Relaxed structures: bilayer MgCl2

The layers stand free in vacuum.

One layer alone (2 Cl and 1 Mg atoms), relaxed in r2SCAN+rVV10:
3
Lattice="3.6223 0 0 -1.8112 3.137 0 0 0 22.68" pbc="T T F"
Cl 0 0 12.902
Mg 1.811 1.046 14.271
Cl 0 2.091 15.641
